Relaxed structures from a DFT study of a free-standing (101) film of 6 cation layers cut from tetragonal (P42/nmc) ZrO2; indexed on a 3.6 × 3.6 × 5.2 Å cell, bare, doped with 1 Al for Zr and 1 interstitial H per 45 Å² cell

They can include metastable forms, forms that only their symmetry keeps from distorting, and reference structures, such as a clean host or a free molecule. Many lattices were held, and may come from another functional. Learned potentials proposed many of the starting structures, and made any amorphous part.

A film (1 Al, 1 H, 48 O and 23 Zr atoms), relaxed in r2SCAN+rVV10:
73
Lattice="7.1895 0 0 3.5947 6.3247 0 0 0 31.6" pbc="T T F"
O 3.692 0.186 7.009
O 7.284 0.188 7.013
O 5.434 3.685 7.216
O 9.031 3.685 7.217
Zr 3.648 4.633 7.835
Zr 7.243 4.635 7.834
Zr 1.796 1.377 7.953
Zr 5.392 1.376 7.951
O 3.621 2.258 8.522
O 7.215 2.263 8.518
O 5.462 5.825 8.771
O 9.052 5.824 8.771
O 3.655 4.414 9.92
O 7.249 4.415 9.924
O 1.825 1.635 10.178
O 5.424 1.634 10.178
Zr 3.624 2.528 10.777
Zr 7.217 2.53 10.773
Zr 5.43 5.654 10.83
Zr 9.022 5.655 10.827
O 3.632 0.209 11.402
O 7.226 0.201 11.411
O 5.44 3.762 11.679
O 9.042 3.763 11.676
O 3.641 2.332 12.872
O 7.239 2.332 12.861
O 5.433 5.91 13.168
O 9.022 5.906 13.165
Zr 7.225 0.459 13.741
Zr 3.634 0.456 13.756
Zr 5.428 3.605 13.764
Zr 9.026 3.608 13.755
O 3.632 4.466 14.348
O 7.229 4.451 14.349
O 1.838 1.729 14.639
O 5.445 1.73 14.641
O 3.659 0.268 15.817
O 7.226 0.278 15.823
O 5.42 3.879 16.118
O 9.035 3.877 16.122
Zr 1.813 1.582 16.699
Zr 5.441 1.557 16.715
Zr 3.632 4.735 16.711
Zr 7.227 4.716 16.714
O 3.629 2.402 17.296
O 7.223 2.438 17.265
O 5.44 6.024 17.581
O 9.044 6.02 17.632
O 3.682 4.539 18.799
O 7.228 4.564 18.78
O 1.807 1.851 19.078
O 5.441 1.86 19.106
Zr 3.618 2.672 19.601
Zr 5.455 5.841 19.621
Zr 8.947 5.868 19.711
Zr 7.233 2.684 19.819
O 7.232 0.328 20.212
O 3.585 0.423 20.256
O 5.612 4.017 20.622
O 8.894 4.017 20.63
O 3.662 2.645 21.625
O 7.309 2.285 21.908
O 5.436 0.203 21.961
O 5.376 6.267 22.024
Al 7.206 0.408 22.093
Zr 3.581 0.826 22.58
Zr 5.403 4.026 22.622
Zr 9.019 3.701 22.699
O 3.558 4.929 23.023
O 7.24 4.785 23.21
O 2.332 2.101 23.707
O 5.049 2.312 23.847
H 4.464 2.505 24.591

A film (1 Al, 1 H, 48 O and 23 Zr atoms), relaxed in r2SCAN+rVV10:
73
Lattice="7.1895 0 0 3.5947 6.3247 0 0 0 31.6" pbc="T T F"
O 3.502 0.211 7.01
O 7.098 0.211 7.017
O 5.347 3.706 7.22
O 8.946 3.708 7.218
Zr 3.543 4.655 7.835
Zr 7.139 4.658 7.835
Zr 1.795 1.397 7.952
Zr 5.391 1.4 7.954
O 3.566 2.279 8.524
O 7.162 2.287 8.516
O 5.332 5.845 8.771
O 8.916 5.846 8.771
O 3.539 4.437 9.918
O 7.135 4.437 9.925
O 1.763 1.654 10.178
O 5.365 1.656 10.176
Zr 3.562 2.55 10.775
Zr 7.159 2.552 10.771
Zr 5.354 5.676 10.827
Zr 8.946 5.675 10.829
O 3.555 0.232 11.4
O 7.15 0.221 11.412
O 5.339 3.783 11.674
O 8.947 3.782 11.676
O 3.555 2.351 12.872
O 7.148 2.353 12.859
O 5.355 5.926 13.164
O 8.942 5.929 13.167
Zr 7.149 0.479 13.741
Zr 3.551 0.475 13.755
Zr 5.347 3.628 13.754
Zr 8.946 3.624 13.762
O 3.555 4.486 14.346
O 7.147 4.47 14.349
O 1.749 1.749 14.641
O 5.361 1.748 14.638
O 3.54 0.288 15.817
O 7.159 0.296 15.824
O 5.341 3.896 16.122
O 8.958 3.898 16.119
Zr 1.744 1.575 16.715
Zr 5.373 1.601 16.699
Zr 7.149 4.734 16.715
Zr 3.555 4.754 16.712
O 3.558 2.42 17.297
O 7.154 2.457 17.263
O 5.342 6.038 17.632
O 8.945 6.043 17.583
O 3.515 4.558 18.801
O 7.157 4.58 18.78
O 1.746 1.877 19.106
O 5.382 1.871 19.079
Zr 3.568 2.688 19.601
Zr 8.924 5.858 19.623
Zr 5.431 5.885 19.712
Zr 7.144 2.702 19.822
O 7.147 0.346 20.214
O 3.605 0.44 20.255
O 5.493 4.039 20.635
O 8.774 4.031 20.624
O 3.538 2.662 21.627
O 7.067 2.303 21.911
O 1.755 0.227 21.961
O 9.004 6.284 22.026
Al 7.174 0.426 22.096
Zr 3.609 0.843 22.583
Zr 8.978 4.046 22.625
Zr 5.362 3.713 22.703
O 3.635 4.947 23.025
O 7.141 4.802 23.213
O 4.858 2.116 23.715
O 2.144 2.332 23.849
H 2.732 2.524 24.59

A film (1 Al, 1 H, 48 O and 23 Zr atoms), relaxed in r2SCAN+rVV10:
73
Lattice="7.1895 0 0 3.5947 6.3247 0 0 0 31.6" pbc="T T F"
O 3.572 0.191 7.011
O 7.179 0.194 7.018
O 5.415 3.687 7.218
O 9.013 3.692 7.217
Zr 3.611 4.636 7.835
Zr 7.207 4.639 7.835
Zr 1.856 1.373 7.954
Zr 5.452 1.384 7.956
O 3.631 2.261 8.523
O 7.227 2.269 8.519
O 5.402 5.824 8.774
O 8.989 5.829 8.769
O 3.606 4.418 9.92
O 7.205 4.419 9.925
O 1.829 1.635 10.178
O 5.429 1.636 10.177
Zr 3.629 2.531 10.775
Zr 7.225 2.533 10.772
Zr 5.421 5.656 10.832
Zr 9.013 5.657 10.826
O 3.623 0.212 11.403
O 7.216 0.203 11.412
O 5.407 3.763 11.677
O 9.011 3.763 11.675
O 3.618 2.333 12.871
O 7.215 2.333 12.861
O 5.421 5.909 13.168
O 9.01 5.906 13.165
Zr 7.213 0.459 13.74
Zr 3.623 0.456 13.754
Zr 5.413 3.605 13.763
Zr 9.012 3.608 13.755
O 3.617 4.466 14.348
O 7.213 4.451 14.349
O 1.816 1.728 14.638
O 5.425 1.729 14.64
O 3.638 0.268 15.816
O 7.207 0.277 15.823
O 5.403 3.876 16.118
O 9.018 3.875 16.121
Zr 1.797 1.58 16.699
Zr 5.425 1.555 16.714
Zr 3.615 4.734 16.71
Zr 7.21 4.714 16.713
O 3.612 2.4 17.295
O 7.206 2.436 17.265
O 5.42 6.022 17.58
O 9.024 6.017 17.629
O 3.661 4.537 18.799
O 7.209 4.561 18.778
O 1.791 1.849 19.077
O 5.425 1.856 19.103
Zr 3.603 2.668 19.599
Zr 5.438 5.837 19.62
Zr 8.93 5.865 19.708
Zr 7.217 2.681 19.817
O 7.214 0.326 20.209
O 3.567 0.42 20.254
O 5.591 4.011 20.62
O 8.873 4.016 20.629
O 3.64 2.641 21.624
O 7.295 2.282 21.907
O 5.418 0.204 21.957
O 5.357 6.263 22.02
Al 7.188 0.405 22.09
Zr 3.563 0.82 22.577
Zr 5.383 4.024 22.62
Zr 9 3.693 22.697
O 3.538 4.926 23.018
O 7.221 4.782 23.205
O 2.314 2.094 23.706
O 5.031 2.31 23.844
H 4.445 2.501 24.589

A film (1 Al, 1 H, 48 O and 23 Zr atoms), relaxed in r2SCAN+rVV10:
73
Lattice="7.1895 0 0 3.5947 6.3247 0 0 0 30.8" pbc="T T F"
O 3.582 0.245 7.017
O 7.133 0.233 7.003
O 5.407 3.749 7.207
O 8.998 3.724 7.222
Zr 3.604 4.686 7.832
Zr 7.19 4.684 7.832
Zr 5.439 1.399 7.945
Zr 1.852 1.45 7.958
O 3.629 2.32 8.519
O 7.209 2.306 8.517
O 5.379 5.881 8.758
O 8.981 5.865 8.778
O 3.596 4.469 9.923
O 7.186 4.465 9.918
O 1.824 1.69 10.166
O 5.415 1.669 10.183
Zr 3.625 2.581 10.77
Zr 7.209 2.577 10.77
Zr 5.407 5.698 10.813
Zr 9.006 5.704 10.841
O 3.6 0.254 11.408
O 7.218 0.256 11.409
O 5.398 3.812 11.665
O 8.992 3.8 11.674
O 3.631 2.384 12.867
O 7.173 2.38 12.862
O 9.002 5.967 13.145
O 5.408 5.923 13.172
Zr 3.6 0.502 13.732
Zr 7.216 0.501 13.748
Zr 9.003 3.633 13.754
Zr 5.405 3.655 13.759
O 3.585 4.512 14.349
O 7.228 4.503 14.353
O 5.411 1.74 14.634
O 1.798 1.775 14.609
O 3.506 0.315 15.806
O 7.288 0.319 15.84
O 9.001 3.844 16.145
O 5.407 3.943 16.052
Zr 1.823 1.575 16.742
Zr 5.431 1.596 16.668
Zr 3.599 4.744 16.71
Zr 7.206 4.763 16.677
O 3.708 2.441 17.29
O 7.137 2.469 17.329
O 8.962 6.07 17.508
O 5.423 5.971 17.688
O 3.284 4.492 18.732
O 7.282 4.614 18.807
O 1.846 2.078 18.853
O 5.428 1.724 19.245
Al 5.686 5.744 19.434
Zr 9.02 5.781 19.603
Zr 3.599 2.68 19.657
Zr 7.258 2.673 19.656
O 0.462 0.306 19.966
O 3.411 0.372 20.255
O 5.306 4.23 20.389
O 8.89 3.835 20.673
H 0.72 0.202 20.911
O 6.798 2.457 21.737
O 9.172 6.252 21.653
O 3.716 2.59 21.821
O 5.256 6.218 22.274
Zr 3.773 0.547 22.431
Zr 5.278 4.138 22.398
Zr 8.989 3.755 22.71
Zr 6.999 0.866 23.049
O 7.221 4.809 23.066
O 3.472 4.755 23.366
O 1.354 2.106 23.701
O 5.186 1.226 23.797

A film (1 Al, 1 H, 48 O and 23 Zr atoms), relaxed in r2SCAN+rVV10:
73
Lattice="7.1895 0 0 3.5947 6.3247 0 0 0 30.8" pbc="T T F"
O 3.468 0.197 7.007
O 7.075 0.2 7.009
O 5.331 3.69 7.222
O 8.926 3.701 7.216
Zr 3.521 4.648 7.832
Zr 7.12 4.646 7.834
Zr 1.786 1.378 7.949
Zr 5.38 1.398 7.952
O 3.549 2.27 8.517
O 7.151 2.27 8.522
O 5.303 5.835 8.773
O 8.898 5.839 8.765
O 3.514 4.425 9.919
O 7.111 4.427 9.919
O 1.755 1.641 10.183
O 5.343 1.651 10.171
Zr 3.548 2.543 10.774
Zr 7.145 2.539 10.77
Zr 5.337 5.67 10.835
Zr 8.939 5.662 10.819
O 3.552 0.211 11.414
O 7.131 0.219 11.393
O 5.319 3.775 11.677
O 8.912 3.774 11.676
O 3.522 2.345 12.869
O 7.098 2.328 12.861
O 5.329 5.951 13.146
O 8.955 5.916 13.174
Zr 3.55 0.457 13.726
Zr 7.142 0.478 13.763
Zr 5.365 3.585 13.754
Zr 8.952 3.643 13.765
O 7.135 4.477 14.278
O 3.587 4.473 14.363
O 1.69 1.77 14.649
O 5.306 1.727 14.678
O 3.385 0.224 15.775
O 7.12 0.299 15.868
O 8.935 4.021 16.048
O 5.419 3.882 16.143
Zr 1.799 1.496 16.678
Zr 3.604 4.703 16.662
Zr 7.194 4.785 16.741
Zr 5.424 1.65 16.787
O 3.524 2.427 17.142
O 7.293 2.456 17.371
O 5.281 5.988 17.726
O 8.724 6.199 17.698
O 3.106 4.451 18.628
O 5.357 2.367 18.912
O 7.199 4.644 18.886
O 1.879 1.782 19.276
Al 8.93 5.546 19.392
Zr 7.232 2.705 19.633
Zr 3.605 2.864 19.74
Zr 5.635 6.014 19.781
O 6.896 0.298 19.89
O 4.009 0.373 20.343
O 8.948 4.116 20.652
O 5.147 4.262 20.691
H 6.629 0.263 20.832
O 6.963 2.421 21.62
O 1.836 0.365 21.895
O 3.566 2.643 21.865
O 9.395 6.164 22.255
Zr 3.97 0.648 22.432
Zr 5.453 3.786 22.698
Zr 9.25 4.055 22.673
Zr 7.441 1.024 23.029
O 7.224 4.929 23.057
O 3.891 4.797 23.497
O 5.401 1.949 23.605
O 1.422 2.423 23.793

A film (1 Al, 1 H, 48 O and 23 Zr atoms), relaxed in r2SCAN+rVV10:
73
Lattice="7.1895 0 0 3.5947 6.3247 0 0 0 30.8" pbc="T T F"
O 3.644 0.171 7.004
O 7.2 0.182 7.022
O 5.377 3.683 7.212
O 8.979 3.663 7.221
Zr 3.595 4.618 7.834
Zr 7.183 4.624 7.834
Zr 5.35 1.341 7.947
Zr 1.746 1.382 7.956
O 3.575 2.239 8.523
O 7.161 2.259 8.516
O 5.406 5.818 8.762
O 8.986 5.803 8.778
O 3.6 4.401 9.916
O 7.182 4.403 9.927
O 1.77 1.627 10.17
O 5.38 1.614 10.182
Zr 3.578 2.512 10.768
Zr 7.166 2.52 10.775
Zr 5.387 5.637 10.817
Zr 8.972 5.645 10.838
O 3.577 0.199 11.391
O 7.189 0.183 11.416
O 5.375 3.747 11.677
O 8.981 3.749 11.676
O 3.557 2.301 12.863
O 7.172 2.32 12.869
O 8.967 5.925 13.147
O 5.406 5.89 13.175
Zr 7.189 0.431 13.725
Zr 3.591 0.452 13.766
Zr 5.405 3.617 13.766
Zr 9.009 3.558 13.754
O 3.588 4.452 14.279
O 7.23 4.445 14.366
O 5.338 1.743 14.648
O 1.762 1.701 14.679
O 7.03 0.199 15.776
O 3.576 0.273 15.87
O 9.064 3.857 16.146
O 5.388 3.995 16.051
Zr 5.445 1.472 16.678
Zr 7.248 4.677 16.664
Zr 3.648 4.761 16.744
Zr 1.881 1.625 16.789
O 7.17 2.402 17.143
O 3.749 2.43 17.375
O 8.928 5.964 17.728
O 5.179 6.174 17.701
O 6.751 4.426 18.63
O 1.813 2.344 18.914
O 3.654 4.619 18.89
O 5.525 1.757 19.28
Al 5.385 5.52 19.395
Zr 3.689 2.68 19.635
Zr 7.251 2.84 19.745
Zr 9.281 5.991 19.783
O 3.351 0.273 19.892
O 0.465 0.348 20.347
O 5.404 4.091 20.656
O 8.791 4.24 20.695
H 3.085 0.238 20.835
O 3.417 2.395 21.623
O 5.481 0.341 21.899
O 7.212 2.618 21.869
O 5.851 6.139 22.259
Zr 0.425 0.623 22.436
Zr 9.097 3.761 22.702
Zr 5.706 4.029 22.677
Zr 3.896 0.999 23.033
O 3.679 4.904 23.061
O 7.536 4.772 23.502
O 1.856 1.924 23.609
O 5.066 2.399 23.796

A film (1 Al, 1 H, 48 O and 23 Zr atoms), relaxed in r2SCAN+rVV10:
73
Lattice="7.1895 0 0 3.5947 6.3247 0 0 0 30.7" pbc="T T F"
O 3.559 0.231 6.998
O 7.164 0.235 6.994
O 5.391 3.714 7.211
O 8.983 3.74 7.186
Zr 3.582 4.679 7.815
Zr 7.187 4.673 7.817
Zr 1.818 1.399 7.921
Zr 5.415 1.432 7.948
O 3.585 2.308 8.498
O 7.212 2.303 8.509
O 5.371 5.863 8.747
O 8.975 5.861 8.752
O 3.601 4.459 9.909
O 7.16 4.458 9.901
O 5.394 1.694 10.14
O 1.807 1.645 10.169
Zr 3.588 2.57 10.744
Zr 7.21 2.567 10.758
Zr 5.392 5.705 10.81
Zr 8.992 5.676 10.81
O 3.62 0.243 11.394
O 7.169 0.258 11.381
O 8.967 3.807 11.645
O 5.393 3.776 11.652
O 3.496 2.369 12.836
O 7.257 2.37 12.872
O 5.393 5.981 13.09
O 8.994 5.895 13.18
Zr 3.602 0.498 13.696
Zr 7.19 0.484 13.742
Zr 5.421 3.634 13.69
Zr 9.002 3.616 13.799
O 3.703 4.471 14.342
O 7.125 4.505 14.355
O 5.34 1.8 14.567
O 1.8 1.705 14.732
O 6.895 0.236 15.748
O 3.643 0.341 15.805
O 9.019 4.145 15.913
O 5.434 3.769 16.329
Al 2.077 1.393 16.483
Zr 5.396 1.553 16.655
Zr 3.605 4.763 16.67
Zr 7.254 4.767 16.669
O 7.617 2.304 17.053
O 3.394 2.383 17.276
O 5.329 6.21 17.48
O 8.875 6.04 17.671
H 8.01 2.2 17.96
O 7.034 4.545 18.729
O 3.538 4.639 18.783
O 5.461 1.981 18.89
O 1.636 1.955 19.31
Zr 3.586 2.699 19.505
Zr 5.365 5.946 19.571
Zr 8.934 5.909 19.717
Zr 7.05 2.843 19.921
O 3.575 0.522 20.063
O 7.123 0.43 20.368
O 5.308 4.042 20.563
O 8.647 4.159 20.723
O 3.431 2.685 21.595
O 6.904 2.575 21.921
O 5.439 6.156 21.935
O 5.281 0.065 22.065
Zr 7.282 0.596 22.52
Zr 3.555 0.999 22.659
Zr 5.28 3.887 22.677
Zr 8.805 3.888 22.74
O 3.464 4.884 23.259
O 7.09 4.713 23.416
O 1.66 1.928 23.462
O 4.817 2.209 23.706

A film (1 Al, 1 H, 48 O and 23 Zr atoms), relaxed in r2SCAN+rVV10:
73
Lattice="7.1895 0 0 3.5947 6.3247 0 0 0 30.5" pbc="T T F"
O 3.645 0.23 6.986
O 7.188 0.243 7.013
O 5.351 3.748 7.196
O 8.968 3.716 7.207
Zr 3.577 4.677 7.816
Zr 7.165 4.683 7.826
Zr 5.325 1.391 7.936
Zr 1.714 1.451 7.94
O 3.554 2.289 8.531
O 7.136 2.334 8.481
O 5.4 5.878 8.744
O 8.967 5.857 8.767
O 3.578 4.467 9.894
O 7.177 4.463 9.921
O 1.731 1.68 10.152
O 5.373 1.662 10.167
Zr 3.555 2.567 10.747
Zr 7.145 2.583 10.764
Zr 5.353 5.707 10.795
Zr 8.953 5.695 10.831
O 3.546 0.285 11.338
O 7.164 0.211 11.459
O 5.352 3.799 11.625
O 8.984 3.797 11.671
O 7.151 2.381 12.823
O 3.606 2.358 12.881
O 5.431 5.923 13.169
O 8.877 5.985 13.153
Zr 3.548 0.523 13.715
Zr 5.345 3.64 13.684
Zr 7.151 0.461 13.768
Zr 8.947 3.642 13.773
O 3.54 4.599 13.982
O 7.146 4.385 14.512
O 1.696 1.74 14.637
O 5.496 1.829 14.697
O 3.649 0.338 15.743
H 5.038 5.185 15.689
O 7.2 0.146 15.945
O 9.188 3.913 16.115
O 5.033 4.284 16.065
Zr 5.413 1.463 16.72
Zr 1.853 1.637 16.719
Zr 7.261 4.773 16.721
Al 3.327 4.881 16.839
O 7.13 2.601 17.07
O 3.692 2.331 17.376
O 8.913 5.937 17.576
O 5.746 6.139 17.641
O 3.631 4.657 18.612
O 7.26 4.551 18.844
O 5.515 1.747 19.028
O 1.757 1.933 18.967
Zr 3.655 2.736 19.524
Zr 5.487 5.809 19.62
Zr 7.204 2.696 19.678
Zr 9.023 5.838 19.715
O 3.631 0.472 20.209
O 7.298 0.334 20.313
O 5.358 3.916 20.455
O 9.068 3.954 20.556
O 3.637 2.564 21.633
O 7.141 2.5 21.701
O 5.529 6 21.939
O 9.028 6.15 21.918
Zr 7.373 0.533 22.467
Zr 3.693 0.775 22.51
Zr 5.436 3.704 22.594
Zr 9.008 3.737 22.617
O 3.622 4.727 23.209
O 7.261 4.573 23.272
O 1.811 1.798 23.371
O 5.217 1.908 23.514

A film (1 Al, 1 H, 48 O and 23 Zr atoms), relaxed in r2SCAN+rVV10:
73
Lattice="7.1895 0 0 3.5947 6.3247 0 0 0 30.5" pbc="T T F"
O 3.291 0.196 6.978
O 7.158 0.297 7.167
O 8.979 3.854 7.207
O 5.311 3.695 7.289
Zr 3.525 4.664 7.874
Zr 7.177 4.714 7.94
Zr 1.81 1.281 7.982
Zr 5.49 1.563 8.037
O 7.226 2.463 8.501
O 3.567 2.271 8.626
O 8.792 5.959 8.798
O 5.398 5.8 8.898
O 3.425 4.507 9.904
O 7.207 4.449 10.123
O 1.701 1.658 10.221
O 5.472 1.742 10.207
Zr 3.55 2.564 10.761
Zr 7.211 2.578 10.842
Zr 8.965 5.695 10.885
Zr 5.395 5.739 10.972
O 3.591 0.377 11.16
O 7.16 0.221 11.604
O 5.124 3.834 11.774
O 9.17 3.757 11.821
H 4.618 1.542 12.797
O 7.113 2.527 12.868
O 3.806 1.985 13.11
O 5.54 6.054 13.238
O 8.771 6.078 13.242
Zr 7.18 0.581 13.826
Zr 5.377 3.704 13.866
Zr 8.872 3.747 13.877
Al 3.533 0.215 13.955
O 3.544 4.567 14.258
O 7.14 4.601 14.499
O 1.577 1.899 14.687
O 5.736 1.911 14.8
O 3.589 0.465 15.741
O 7.259 0.297 15.922
O 5.325 4.015 16.173
O 8.979 3.997 16.166
Zr 1.761 1.666 16.731
Zr 5.366 1.675 16.773
Zr 3.551 4.811 16.797
Zr 7.149 4.901 16.777
O 7.168 2.558 17.349
O 3.565 2.522 17.377
O 8.906 6.12 17.643
O 5.512 6.139 17.67
O 3.599 4.714 18.843
O 7.201 4.677 18.871
O 1.766 1.918 19.135
O 5.379 1.916 19.126
Zr 3.569 2.791 19.701
Zr 7.169 2.793 19.695
Zr 5.374 5.933 19.76
Zr 8.95 5.928 19.758
O 3.57 0.508 20.349
O 7.161 0.482 20.359
O 5.385 4.041 20.605
O 9.02 4.042 20.607
O 3.614 2.626 21.761
O 7.211 2.632 21.755
O 5.37 6.197 22.008
O 8.949 6.193 22.006
Zr 7.126 0.748 22.571
Zr 3.534 0.759 22.588
Zr 5.394 3.821 22.689
Zr 8.987 3.82 22.692
O 3.585 4.776 23.304
O 7.179 4.766 23.313
O 1.851 1.944 23.522
O 5.444 1.94 23.515

A film (1 Al, 1 H, 48 O and 23 Zr atoms), relaxed in r2SCAN+rVV10:
73
Lattice="7.1895 0 0 3.5947 6.3247 0 0 0 31" pbc="T T F"
O 10.285 6.042 6.987
O 3.594 0.278 7.084
O 5.593 3.592 7.206
O 9.005 3.504 7.572
Zr 5.532 1.107 7.907
Zr 3.82 4.429 7.959
Zr 7.215 4.66 7.961
Zr 2.136 1.472 8.17
O 3.905 2.33 8.733
O 5.395 5.77 8.703
O 7.272 1.708 8.751
O 8.597 5.923 9.141
O 6.831 4.058 9.893
O 3.581 4.535 10.021
O 2.087 1.53 10.271
Zr 5.527 5.571 10.824
O 5.464 1.606 10.883
Zr 7.414 2.373 10.891
Zr 3.718 2.664 11.075
Zr 9.228 5.745 11.155
O 0.348 0.278 11.658
O 9.024 3.78 11.802
O 7.216 6.014 11.756
O 5.058 3.964 12.07
O 3.066 1.998 12.933
O 7.244 2.526 12.974
O 9.256 6.106 13.214
Al 8.96 3.262 13.709
Zr 3.839 0.361 13.905
Zr 7.35 0.676 13.948
O 5.442 5.859 13.946
Zr 5.74 3.782 14.034
O 3.31 3.991 14.525
O 7.648 4.516 14.484
O 5.387 1.839 14.682
H 2.944 4.857 14.782
O 1.391 2.008 15.046
O 10.346 6.285 15.838
O 3.613 0.493 15.971
O 5.607 3.94 16.186
Zr 5.49 1.571 16.79
Zr 2.017 1.799 16.998
O 9.036 3.938 16.971
Zr 3.82 4.713 17.012
Zr 7.307 4.964 16.98
O 3.885 2.619 17.574
O 5.373 6.136 17.643
O 7.215 2.06 17.672
O 8.608 6.317 18.055
O 6.729 4.42 18.883
O 3.633 4.88 19.015
O 2.063 1.836 19.247
O 5.42 1.961 19.836
Zr 5.492 5.961 19.8
Zr 7.419 2.734 19.856
Zr 3.676 2.971 20.044
Zr 9.215 6.109 20.078
O 7.45 0.653 20.62
O 8.963 4.108 20.589
O 3.634 0.092 20.743
O 4.975 4.361 21.069
O 3.15 2.418 21.915
O 7.133 2.919 21.88
O 9.246 6.128 22.255
O 1.779 0.008 22.839
Zr 3.811 0.632 22.818
Zr 7.25 1.167 22.911
Zr 9.039 3.902 22.918
Zr 5.436 4.126 23.033
O 5.322 1.984 23.589
O 7.314 4.969 23.597
O 3.604 4.432 23.755
O 8.431 2.357 24.013
